Relaxed structures: Cmcm ScSi(010) on Fm-3m Co2MnSi(110)

3 cells of ScSi(010) on 2 of Co2MnSi(110), with [100] along [1-10]; the film is strained by +1.4% and −1.1% in the plane and +0.2% along its normal. The learned potential PET-MAD placed the film on the substrate, for up to three pairs of terminations. DFT then relaxed up to 6 Å on each side of the interface, with the rest of the substrate held and the rest of the film rigid, and the same atoms of each slab alone.

The interface (24 Co, 12 Mn, 18 Sc and 30 Si atoms), relaxed in r2SCAN+rVV10:
84
Lattice="3.9407 0 0 0 11.146 0 0 0 38.4" pbc="T T F"
Si 1.97 0 6.965
Co 0 1.393 6.965
Mn 1.97 2.787 6.965
Co 0 4.18 6.965
Si 1.97 5.573 6.965
Co 0 6.966 6.965
Mn 1.97 8.36 6.965
Co 0 9.753 6.965
Mn 0 0 8.935
Co 1.97 1.393 8.935
Si 0 2.787 8.935
Co 1.97 4.18 8.935
Mn 0 5.573 8.935
Co 1.97 6.966 8.935
Si 0 8.36 8.935
Co 1.97 9.753 8.935
Si 1.97 0 10.905
Co 0 1.393 10.905
Mn 1.97 2.787 10.905
Co 0 4.18 10.905
Si 1.97 5.573 10.905
Co 0 6.966 10.905
Mn 1.97 8.36 10.905
Co 0 9.753 10.905
Co 1.97 6.954 12.838
Mn 0 0.015 12.898
Co 1.97 1.396 12.904
Si 0 2.78 12.909
Co 1.97 4.156 12.881
Mn 0 5.561 12.855
Si 0 8.364 12.873
Co 1.97 9.779 12.861
Mn 1.971 8.366 14.736
Co 0 4.221 14.841
Si 1.971 5.574 14.774
Co 0 6.933 14.82
Si 1.971 0.003 14.926
Co 0 1.376 14.943
Mn 1.971 2.754 14.89
Co 0 9.766 14.863
Co 1.971 7.019 16.606
Co 1.971 4.243 16.685
Si 0 2.944 16.767
Si 0 8.263 16.764
Co 1.971 9.572 16.766
Mn 0.001 11.06 16.951
Co 1.971 1.46 17.054
Mn 0 5.585 17.136
Sc 1.972 3.465 18.987
Sc 1.971 7.103 19.033
Si 0.001 1.451 19.127
Sc 1.972 10.693 19.099
Si 0.001 5.285 19.679
Si 0.001 8.911 19.702
Si 0.001 3.346 21.115
Si 0.001 7.081 21.245
Si 0.001 10.828 21.19
Sc 1.972 1.516 21.696
Sc 1.972 5.204 21.775
Sc 1.972 8.964 21.8
Sc 0.001 3.365 23.945
Sc 0.001 7.08 23.945
Sc 0.001 10.796 23.945
Si 1.972 1.508 24.532
Si 1.972 5.223 24.532
Si 1.972 8.939 24.532
Si 1.972 3.366 26.123
Si 1.972 7.081 26.123
Si 1.972 10.796 26.123
Sc 0.001 1.507 26.71
Sc 0.001 5.223 26.71
Sc 0.001 8.938 26.71
Sc 1.972 3.364 28.859
Sc 1.972 7.08 28.859
Sc 1.972 10.795 28.859
Si 0 1.509 29.464
Si 0 5.224 29.464
Si 0 8.94 29.464
Si 0.002 3.364 31.045
Si 0.002 7.08 31.045
Si 0.002 10.795 31.045
Sc 1.972 1.508 31.509
Sc 1.972 5.223 31.509
Sc 1.972 8.939 31.509

The strained slab of Cmcm ScSi(010) alone (18 Sc and 18 Si atoms), relaxed in r2SCAN+rVV10:
36
Lattice="3.9407 0 0 0 11.146 0 0 0 25.6" pbc="T T F"
Sc 1.965 3.157 6.601
Sc 1.965 6.873 6.601
Sc 1.965 10.588 6.601
Si 3.935 1.3 7.012
Si 3.935 5.015 7.012
Si 3.935 8.73 7.012
Si 3.935 3.157 8.655
Si 3.935 6.873 8.655
Si 3.935 10.588 8.655
Sc 1.965 1.3 9.226
Sc 1.965 5.015 9.226
Sc 1.965 8.73 9.226
Sc 3.935 3.156 11.419
Sc 3.935 6.871 11.419
Sc 3.935 10.587 11.419
Si 1.965 1.299 12.006
Si 1.965 5.015 12.006
Si 1.965 8.73 12.006
Si 1.964 3.157 13.597
Si 1.964 6.872 13.597
Si 1.964 10.588 13.597
Sc 3.935 1.298 14.184
Sc 3.935 5.014 14.184
Sc 3.935 8.729 14.184
Sc 1.965 3.155 16.333
Sc 1.965 6.871 16.333
Sc 1.965 10.586 16.333
Si 3.934 1.3 16.938
Si 3.934 5.016 16.938
Si 3.934 8.731 16.938
Si 3.935 3.155 18.519
Si 3.935 6.871 18.519
Si 3.935 10.586 18.519
Sc 1.965 1.299 18.983
Sc 1.965 5.015 18.983
Sc 1.965 8.73 18.983
